Relaxed surfaces of Pb2ZrTiO6 (I4mm)

Miller indices refer to the conventional cell with roughly a = 5.7 Å, c = 8.7 Å. A slab's termination, or an adsorbate's site, needn't be the most stable one. Unless it was free, the lattice is the bulk crystal's, which may come from another functional.

A (100) slab (24 O, 8 Pb, 4 Ti and 4 Zr atoms), relaxed in r2SCAN with the first 16 atoms held:
40
Lattice="5.6536 0 0 0 8.5119 0 0 0 26.3867" pbc="T T F"
Zr 0 1.894 11.78
O 0 3.806 11.78
Pb 2.827 4.255 11.78
Ti 0 6.119 11.78
O 0 7.897 11.78
Pb 2.827 8.511 11.78
O 1.453 1.521 13.233
O 4.2 1.521 13.233
O 1.374 5.777 13.154
O 4.28 5.777 13.154
Ti 2.827 1.863 14.607
O 2.827 3.641 14.607
Pb 0 4.255 14.607
Zr 2.827 6.15 14.607
O 2.827 8.062 14.607
Pb 0 8.511 14.607
Pb 4.91 7.573 6.869
O 3.795 5.81 7.477
O 0.843 6.527 7.87
O 3.053 3.222 8.44
O 3.152 8.408 8.439
Pb 5.217 4.445 8.754
Zr 2.542 6.51 8.878
Ti 2.849 1.665 9.173
O 1.391 1.523 10.253
O 4.2 5.785 10.311
O 4.102 1.606 10.465
O 1.443 5.807 10.483
O 1.384 1.551 15.904
O 4.378 5.862 15.922
O 4.28 1.529 16.076
O 1.436 5.779 16.134
Ti 5.632 5.921 17.213
Zr 0.285 2.254 17.509
Pb 3.264 0.189 17.633
O 5.329 4.152 17.947
O 5.427 7.478 17.947
O 1.984 2.271 18.517
O 4.685 1.554 18.91
Pb 3.571 3.317 19.517

A (110) slab (18 O, 6 Pb, 3 Ti and 3 Zr atoms), relaxed in r2SCAN with the first 10 atoms held:
30
Lattice="5.8391 0 0 -0.3651 5.8277 0 0 0 25.0504" pbc="T T F"
O 5.511 0.308 11.498
O 2.438 0.375 11.498
Zr 4.118 1.617 11.498
O 2.289 3.335 11.498
O 5.252 3.371 11.498
Ti 0.993 4.552 11.498
O 0.743 4.787 13.44
Pb 1.368 1.458 13.497
Pb 4.105 4.371 13.497
O 3.845 1.873 13.553
O 2.575 0.441 7.419
O 5.195 3.231 7.419
Zr 0.976 4.568 7.547
O 5.411 0.402 7.575
Ti 4.098 1.636 7.629
O 2.386 3.243 7.581
Pb 1.301 1.547 9.323
Pb 4.012 4.433 9.323
O 3.881 1.839 9.421
O 0.777 4.755 9.489
O 5.444 0.371 15.465
O 2.515 0.462 15.522
O 5.17 3.288 15.522
Zr 1.013 4.533 15.546
Ti 4.139 1.597 15.559
O 2.43 3.202 15.627
Pb 1.557 1.38 17.442
O 3.916 1.806 17.423
Pb 4.194 4.188 17.442
O 0.662 4.863 17.516

A (101) slab (36 O, 12 Pb, 6 Ti and 6 Zr atoms), relaxed in r2SCAN with the first 28 atoms held:
60
Lattice="5.8391 0 0 -0.3651 9.8938 0 0 0 29.1825" pbc="T T F"
O 2.803 0.019 12.209
O 4.21 2.562 12.209
O 5.54 4.966 12.209
O 1.108 7.509 12.209
O 2.774 4.926 12.264
O -0.328 9.873 12.264
Pb 1.733 2.272 12.512
Pb 4.47 7.219 12.512
Ti 4.46 3.994 13.543
Ti 1.358 8.941 13.543
O 1.473 0.755 14.498
O -0.083 3.276 14.527
O 2.88 3.298 14.498
O 4.21 5.702 14.498
O -0.222 8.245 14.498
O 2.654 8.223 14.527
Pb 4.835 0.556 14.867
Pb 1.733 5.502 14.867
Zr 1.746 2.265 15.915
Zr 4.483 7.212 15.915
O 0.066 1.533 16.919
O 1.473 4.076 16.919
O 2.803 6.48 16.919
O 4.21 9.023 16.919
O 3.139 1.494 16.973
O 0.037 6.441 16.973
Pb 4.835 3.786 17.221
Pb 1.733 8.733 17.221
O 4.421 7.805 7.391
Pb 4.759 0.239 7.519
O 2.12 3.284 7.607
Pb 1.333 5.333 7.829
O 1.043 0.61 7.954
Ti 1.395 2.195 8.852
Ti 4.144 7.41 9.071
O 2.608 6.43 9.509
O 5.471 1.871 9.745
O 3.915 9.131 9.731
O 0.934 4.165 9.767
O 5.59 6.665 9.84
O 2.64 1.624 10.035
Pb 4.403 3.95 10.2
Pb 1.218 9.13 10.247
Zr 4.451 0.804 11.181
Zr 1.348 5.684 11.176
Ti 4.72 0.644 18.259
Ti 1.688 5.483 18.327
O 4.564 2.344 19.136
O 2.936 9.587 19.208
O 0.106 4.807 19.27
O 1.434 7.178 19.305
Pb 4.892 7.434 19.334
O -0.163 9.828 19.254
O 2.94 4.801 19.386
Zr 4.595 3.855 20.378
Zr 2.259 8.455 20.734
Pb 1.226 1.585 20.792
O 3.836 7.561 21.332
O 5.357 2.876 21.778
O 1.313 9.685 21.881

A (110) slab (30 O, 10 Pb, 5 Ti and 5 Zr atoms), relaxed in r2SCAN with the first 20 atoms held:
50
Lattice="5.8391 0 0 -0.3651 5.8277 0 0 0 33.0458" pbc="T T F"
O 0.743 4.787 13.44
Pb 1.368 1.458 13.497
Pb 4.105 4.371 13.497
O 3.845 1.873 13.553
O 5.391 0.421 15.495
O 2.515 0.457 15.495
Ti 4.095 1.638 15.495
O 2.409 3.222 15.495
O 5.175 3.289 15.495
Zr 1.016 4.531 15.495
O 3.845 1.873 17.438
Pb 1.368 1.458 17.494
Pb 4.105 4.371 17.494
O 0.743 4.787 17.55
O 5.511 0.308 19.493
O 2.438 0.375 19.493
Zr 4.118 1.617 19.493
O 2.289 3.335 19.493
O 5.252 3.371 19.493
Ti 0.993 4.552 19.493
O 2.579 0.445 7.426
O 5.191 3.226 7.426
O 5.419 0.395 7.563
Ti 4.109 1.625 7.642
O 2.373 3.255 7.623
Zr 0.954 4.589 7.563
Pb 1.314 1.587 9.328
Pb 3.972 4.417 9.328
O 3.895 1.826 9.438
O 0.769 4.762 9.5
O 2.293 3.331 11.446
O 5.523 0.297 11.489
O 2.447 0.364 11.5
Zr 4.124 1.611 11.524
O 5.264 3.363 11.5
Ti 0.98 4.564 11.5
O 0.748 4.782 21.437
Pb 1.364 1.458 21.467
O 3.819 1.897 21.548
Pb 4.105 4.375 21.467
O 5.43 0.384 23.446
O 2.501 0.476 23.509
O 5.155 3.302 23.509
Zr 1.001 4.544 23.543
Ti 4.127 1.608 23.552
O 2.418 3.214 23.634
Pb 1.546 1.397 25.431
O 3.91 1.812 25.416
Pb 4.176 4.198 25.431
O 0.644 4.88 25.509
